Relaxed structures from a DFT study of CH2C(O)CHC(CH2)O adsorbed on Rh(111) precovered with 6.0 CO per nm²

They can include metastable forms and reference structures, such as a clean host or a free molecule. Learned potentials proposed many of the starting structures, and made any amorphous part.

A slab (C11H5O8Rh64), relaxed in rev-vdW-DF2 with the first 32 atoms held:
88
Lattice="10.7803 0 0 -5.3901 9.336 0 0 0 22.5" pbc="T T F"
Rh 0 1.556 6
Rh 2.695 1.556 6
Rh 5.39 1.556 6
Rh 8.085 1.556 6
Rh -1.347 3.89 6
Rh 1.347 3.89 6
Rh 4.043 3.89 6
Rh 6.738 3.89 6
Rh -2.695 6.224 6
Rh 0 6.224 6
Rh 2.695 6.224 6
Rh 5.39 6.224 6
Rh -4.043 8.558 6
Rh -1.348 8.558 6
Rh 1.348 8.558 6
Rh 4.043 8.558 6
Rh 1.347 0.778 8.2
Rh 4.043 0.778 8.2
Rh 6.738 0.778 8.2
Rh 9.433 0.778 8.2
Rh 0 3.112 8.2
Rh 2.695 3.112 8.2
Rh 5.39 3.112 8.2
Rh 8.085 3.112 8.2
Rh -1.347 5.446 8.2
Rh 1.347 5.446 8.2
Rh 4.043 5.446 8.2
Rh 6.738 5.446 8.2
Rh -2.695 7.78 8.2
Rh 0 7.78 8.2
Rh 2.695 7.78 8.2
Rh 5.39 7.78 8.2
Rh 0.003 0.006 10.379
Rh -1.342 2.336 10.377
Rh 1.349 2.343 10.38
Rh 4.034 2.326 10.361
Rh 6.726 2.337 10.354
Rh -2.678 4.652 10.391
Rh -0.005 4.67 10.396
Rh 2.685 4.665 10.373
Rh 5.391 4.67 10.372
Rh -1.353 7.009 10.356
Rh 1.338 7.004 10.365
Rh 4.038 7.005 10.36
Rh 6.735 7.005 10.391
Rh -2.71 9.33 10.372
Rh 0.014 9.326 10.355
Rh 2.697 9.335 10.363
Rh -1.347 8.596 12.547
Rh 2.736 1.548 12.606
Rh 0.001 1.567 12.564
Rh 5.369 1.573 12.564
Rh 8.078 1.569 12.574
Rh -1.352 3.857 12.637
Rh 1.326 3.888 12.557
Rh 4.002 3.89 12.565
Rh -2.717 6.216 12.623
Rh 2.701 6.213 12.638
Rh -4.082 8.593 12.578
Rh 4.058 8.565 12.575
Rh 6.735 3.89 12.697
Rh -0.018 6.245 12.655
Rh 5.366 6.23 12.695
Rh 1.347 8.563 12.654
C 8.115 0.068 13.957
C -1.473 7.1 13.996
C 6.09 2.63 14.126
C 3.923 5.38 14.064
C 6.852 5.513 14.114
C 1.385 6.825 14.076
O 1.19 3.8 14.598
O -4.045 8.87 14.606
C 1.484 0.842 14.672
C 0.226 1.6 14.686
C 0.12 3.055 14.698
C 2.806 1.41 14.756
C -1.183 3.686 14.78
O 8.199 0.109 15.143
H 3.576 0.699 15.071
H 10.171 1.046 15.123
H 2.903 2.421 15.159
H 8.787 3.065 15.176
H -1.167 4.704 15.179
O 3.931 5.235 15.233
O -1.46 7.242 15.17
O 6.071 2.519 15.296
O 6.839 5.532 15.289
O 1.37 6.866 15.25

A slab (C11H5O8Rh64), relaxed in rev-vdW-DF2 with the first 32 atoms held:
88
Lattice="10.7803 0 0 -5.3901 9.336 0 0 0 22.5" pbc="T T F"
Rh 0 1.556 6
Rh 2.695 1.556 6
Rh 5.39 1.556 6
Rh 8.085 1.556 6
Rh -1.347 3.89 6
Rh 1.347 3.89 6
Rh 4.043 3.89 6
Rh 6.738 3.89 6
Rh -2.695 6.224 6
Rh 0 6.224 6
Rh 2.695 6.224 6
Rh 5.39 6.224 6
Rh -4.043 8.558 6
Rh -1.348 8.558 6
Rh 1.348 8.558 6
Rh 4.043 8.558 6
Rh 1.347 0.778 8.2
Rh 4.043 0.778 8.2
Rh 6.738 0.778 8.2
Rh 9.433 0.778 8.2
Rh 0 3.112 8.2
Rh 2.695 3.112 8.2
Rh 5.39 3.112 8.2
Rh 8.085 3.112 8.2
Rh -1.347 5.446 8.2
Rh 1.347 5.446 8.2
Rh 4.043 5.446 8.2
Rh 6.738 5.446 8.2
Rh -2.695 7.78 8.2
Rh 0 7.78 8.2
Rh 2.695 7.78 8.2
Rh 5.39 7.78 8.2
Rh -1.343 2.34 10.349
Rh 5.385 0.003 10.372
Rh 8.084 -0.001 10.367
Rh 1.351 2.329 10.392
Rh 4.019 2.327 10.351
Rh 6.73 2.344 10.364
Rh 0.005 4.669 10.401
Rh 2.689 4.67 10.378
Rh 5.385 4.671 10.375
Rh 8.079 4.673 10.389
Rh -4.03 7.011 10.383
Rh -1.345 6.989 10.381
Rh 1.33 7 10.353
Rh 4.035 7 10.374
Rh -2.705 9.329 10.382
Rh 5.378 9.326 10.388
Rh -0.012 1.552 12.566
Rh 2.718 1.562 12.566
Rh 5.388 1.573 12.568
Rh 8.071 1.563 12.627
Rh -1.354 3.897 12.573
Rh 4.043 3.886 12.581
Rh -2.717 6.217 12.558
Rh 0.006 6.241 12.634
Rh 2.669 6.232 12.585
Rh 5.38 6.236 12.587
Rh -4.074 8.582 12.615
Rh -1.349 8.552 12.561
Rh 1.346 8.567 12.566
Rh 1.346 3.89 12.684
Rh 6.724 3.92 12.688
Rh 4.041 8.546 12.681
C 6.709 0.811 13.984
C -1.339 2.335 13.97
C 4.048 5.439 13.963
C 1.486 3.766 14.518
C 6.693 3.923 14.534
C 3.774 8.429 14.498
O 2.824 1.273 14.612
O -2.54 6.347 14.61
C -1.449 7.06 14.698
C -1.498 8.515 14.688
C -2.725 9.307 14.677
C -0.174 6.382 14.781
C -4.06 8.777 14.761
H 0.611 0.196 15.092
H -0.637 9.037 15.112
O 6.617 0.771 15.17
O -1.245 2.376 15.155
H -0.263 5.369 15.179
O 4.039 5.443 15.151
H 0.665 6.958 15.188
H -4.186 7.778 15.183
O 3.622 8.373 15.639
O 1.561 3.708 15.665
O 6.686 3.911 15.683

A slab (C11H5O8Rh64), relaxed in rev-vdW-DF2 with the first 32 atoms held:
88
Lattice="10.7803 0 0 -5.3901 9.336 0 0 0 22.5" pbc="T T F"
Rh 0 1.556 6
Rh 2.695 1.556 6
Rh 5.39 1.556 6
Rh 8.085 1.556 6
Rh -1.347 3.89 6
Rh 1.347 3.89 6
Rh 4.043 3.89 6
Rh 6.738 3.89 6
Rh -2.695 6.224 6
Rh 0 6.224 6
Rh 2.695 6.224 6
Rh 5.39 6.224 6
Rh -4.043 8.558 6
Rh -1.348 8.558 6
Rh 1.348 8.558 6
Rh 4.043 8.558 6
Rh 1.347 0.778 8.2
Rh 4.043 0.778 8.2
Rh 6.738 0.778 8.2
Rh 9.433 0.778 8.2
Rh 0 3.112 8.2
Rh 2.695 3.112 8.2
Rh 5.39 3.112 8.2
Rh 8.085 3.112 8.2
Rh -1.347 5.446 8.2
Rh 1.347 5.446 8.2
Rh 4.043 5.446 8.2
Rh 6.738 5.446 8.2
Rh -2.695 7.78 8.2
Rh 0 7.78 8.2
Rh 2.695 7.78 8.2
Rh 5.39 7.78 8.2
Rh 0.004 9.326 10.345
Rh -1.339 2.34 10.367
Rh 1.343 2.349 10.384
Rh 4.028 2.337 10.383
Rh 6.733 2.341 10.361
Rh -2.676 4.657 10.382
Rh -0.002 4.671 10.406
Rh 2.671 4.678 10.379
Rh 5.384 4.665 10.37
Rh -1.351 7.007 10.359
Rh 1.346 7.001 10.379
Rh 4.036 7.006 10.358
Rh 6.736 7.003 10.388
Rh -5.387 9.335 10.376
Rh -2.71 9.33 10.37
Rh 2.687 9.333 10.351
Rh -1.358 8.581 12.548
Rh -0.034 1.548 12.557
Rh 2.715 1.532 12.615
Rh 8.081 1.549 12.578
Rh 5.375 1.565 12.588
Rh -1.384 3.838 12.627
Rh 1.341 3.882 12.574
Rh 4.012 3.863 12.585
Rh -2.702 6.207 12.624
Rh -4.061 8.6 12.557
Rh 1.324 8.607 12.61
Rh 4.036 8.555 12.565
Rh 6.718 3.907 12.682
Rh 2.689 6.22 12.682
Rh 5.378 6.226 12.652
Rh -0.004 6.25 12.676
C 5.318 3.058 14.015
C 4.153 7.04 14.05
C -1.443 7.083 14.009
C 7.307 0.475 14.091
C 6.778 5.593 14.102
C 1.342 6.47 14.175
O 1.124 3.695 14.613
O -4.116 8.794 14.589
C 1.385 0.763 14.67
C 0.121 1.514 14.682
C 0.037 2.973 14.694
C 2.701 1.344 14.757
C -1.254 3.632 14.769
H 3.472 0.633 15.073
H 10.054 0.958 15.097
H 2.784 2.347 15.173
O 5.263 3.029 15.197
H 8.697 3.026 15.151
H -1.219 4.646 15.178
O -1.46 7.247 15.181
O 4.144 7.215 15.216
O 7.343 0.514 15.268
O 6.789 5.56 15.277
O 1.342 6.564 15.339

A slab (C11H5O8Rh64), relaxed in rev-vdW-DF2 with the first 32 atoms held:
88
Lattice="10.7803 0 0 -5.3901 9.336 0 0 0 22.5" pbc="T T F"
Rh 0 1.556 6
Rh 2.695 1.556 6
Rh 5.39 1.556 6
Rh 8.085 1.556 6
Rh -1.347 3.89 6
Rh 1.347 3.89 6
Rh 4.043 3.89 6
Rh 6.738 3.89 6
Rh -2.695 6.224 6
Rh 0 6.224 6
Rh 2.695 6.224 6
Rh 5.39 6.224 6
Rh -4.043 8.558 6
Rh -1.348 8.558 6
Rh 1.348 8.558 6
Rh 4.043 8.558 6
Rh 1.347 0.778 8.2
Rh 4.043 0.778 8.2
Rh 6.738 0.778 8.2
Rh 9.433 0.778 8.2
Rh 0 3.112 8.2
Rh 2.695 3.112 8.2
Rh 5.39 3.112 8.2
Rh 8.085 3.112 8.2
Rh -1.347 5.446 8.2
Rh 1.347 5.446 8.2
Rh 4.043 5.446 8.2
Rh 6.738 5.446 8.2
Rh -2.695 7.78 8.2
Rh 0 7.78 8.2
Rh 2.695 7.78 8.2
Rh 5.39 7.78 8.2
Rh 2.679 0.001 10.388
Rh 8.084 -0.001 10.352
Rh -1.346 2.333 10.369
Rh 1.352 2.34 10.387
Rh 4.025 2.328 10.392
Rh 6.731 2.34 10.36
Rh -2.679 4.673 10.379
Rh -0.002 4.66 10.38
Rh 2.688 4.668 10.379
Rh 5.391 4.668 10.368
Rh -1.351 7.009 10.365
Rh 1.337 6.996 10.355
Rh 4.041 6.998 10.354
Rh 6.729 7.014 10.393
Rh 0.002 9.332 10.363
Rh 5.382 9.331 10.4
Rh 8.095 1.561 12.493
Rh -0.028 1.564 12.561
Rh 2.706 1.556 12.609
Rh -1.382 3.854 12.627
Rh 1.318 3.912 12.574
Rh 6.751 3.869 12.597
Rh 0.005 6.221 12.565
Rh 2.7 6.217 12.571
Rh 5.409 6.241 12.619
Rh -4.066 8.611 12.602
Rh -1.347 8.568 12.591
Rh 1.359 8.561 12.583
Rh 4.013 8.556 12.65
Rh 5.406 1.557 12.681
Rh 4.052 3.889 12.704
Rh -2.705 6.217 12.662
C -1.325 7.022 13.98
C 5.965 0.242 14.12
C 5.453 3.086 14.081
C 3.486 5.2 14.134
C 6.718 5.991 14.138
C 3.681 8.343 14.459
O 1.029 3.865 14.612
O -4.091 8.921 14.633
C 1.393 0.897 14.682
C 0.121 1.635 14.681
C -0.02 3.091 14.694
C 2.696 1.498 14.765
C -1.341 3.679 14.771
H 3.471 0.81 15.113
H 10.07 1.085 15.122
H 8.635 3.026 15.129
H 2.757 2.515 15.155
H -1.37 4.689 15.188
O -1.198 7.046 15.159
O 5.962 0.162 15.293
O 5.567 3.136 15.256
O 3.459 5.28 15.303
O 6.663 5.935 15.308
O 3.512 8.251 15.595

A slab (C11H5O8Rh64), relaxed in rev-vdW-DF2 with the first 32 atoms held:
88
Lattice="10.7803 0 0 -5.3901 9.336 0 0 0 22.5" pbc="T T F"
Rh 0 1.556 6
Rh 2.695 1.556 6
Rh 5.39 1.556 6
Rh 8.085 1.556 6
Rh -1.347 3.89 6
Rh 1.347 3.89 6
Rh 4.043 3.89 6
Rh 6.738 3.89 6
Rh -2.695 6.224 6
Rh 0 6.224 6
Rh 2.695 6.224 6
Rh 5.39 6.224 6
Rh -4.043 8.558 6
Rh -1.348 8.558 6
Rh 1.348 8.558 6
Rh 4.043 8.558 6
Rh 1.347 0.778 8.2
Rh 4.043 0.778 8.2
Rh 6.738 0.778 8.2
Rh 9.433 0.778 8.2
Rh 0 3.112 8.2
Rh 2.695 3.112 8.2
Rh 5.39 3.112 8.2
Rh 8.085 3.112 8.2
Rh -1.347 5.446 8.2
Rh 1.347 5.446 8.2
Rh 4.043 5.446 8.2
Rh 6.738 5.446 8.2
Rh -2.695 7.78 8.2
Rh 0 7.78 8.2
Rh 2.695 7.78 8.2
Rh 5.39 7.78 8.2
Rh 4.031 7.001 10.349
Rh -0.001 0.006 10.372
Rh 2.683 -0.001 10.374
Rh 8.084 -0.001 10.357
Rh -1.343 2.345 10.368
Rh 1.348 2.349 10.384
Rh 4.033 2.333 10.383
Rh 6.728 2.34 10.354
Rh -2.677 4.656 10.383
Rh 0.002 4.671 10.403
Rh 2.679 4.665 10.383
Rh 5.389 4.667 10.374
Rh -1.345 7.01 10.358
Rh 1.339 6.999 10.377
Rh 6.733 7.004 10.385
Rh 0.01 9.322 10.361
Rh 4.062 8.55 12.507
Rh 2.706 1.541 12.612
Rh -0.031 1.56 12.556
Rh 5.364 1.575 12.558
Rh 8.076 1.55 12.567
Rh -1.38 3.854 12.62
Rh 1.311 3.883 12.572
Rh -2.709 6.22 12.615
Rh 5.387 6.265 12.61
Rh -4.086 8.601 12.571
Rh -1.363 8.598 12.551
Rh 4.026 3.89 12.698
Rh 6.731 3.903 12.689
Rh 2.714 6.219 12.671
Rh -0.015 6.256 12.655
Rh 1.366 8.578 12.69
C -1.487 7.102 13.995
C 7.463 0.462 14.126
C 5.437 2.957 14.06
C 6.775 5.595 14.068
C 1.399 6.982 14.085
C 3.633 5.218 14.177
O 1.086 3.764 14.61
O -4.197 8.83 14.605
C 1.333 0.8 14.674
C 0.086 1.574 14.684
C 0.005 3.035 14.697
C 2.659 1.362 14.754
C -1.287 3.687 14.771
H 3.42 0.643 15.077
H 10.009 1.03 15.094
H 2.754 2.365 15.173
O 5.461 2.853 15.237
H 8.664 3.082 15.153
H -1.255 4.705 15.169
O 6.715 5.617 15.244
O -1.48 7.233 15.171
O 7.57 0.535 15.296
O 3.71 5.261 15.344
O 1.354 6.956 15.261
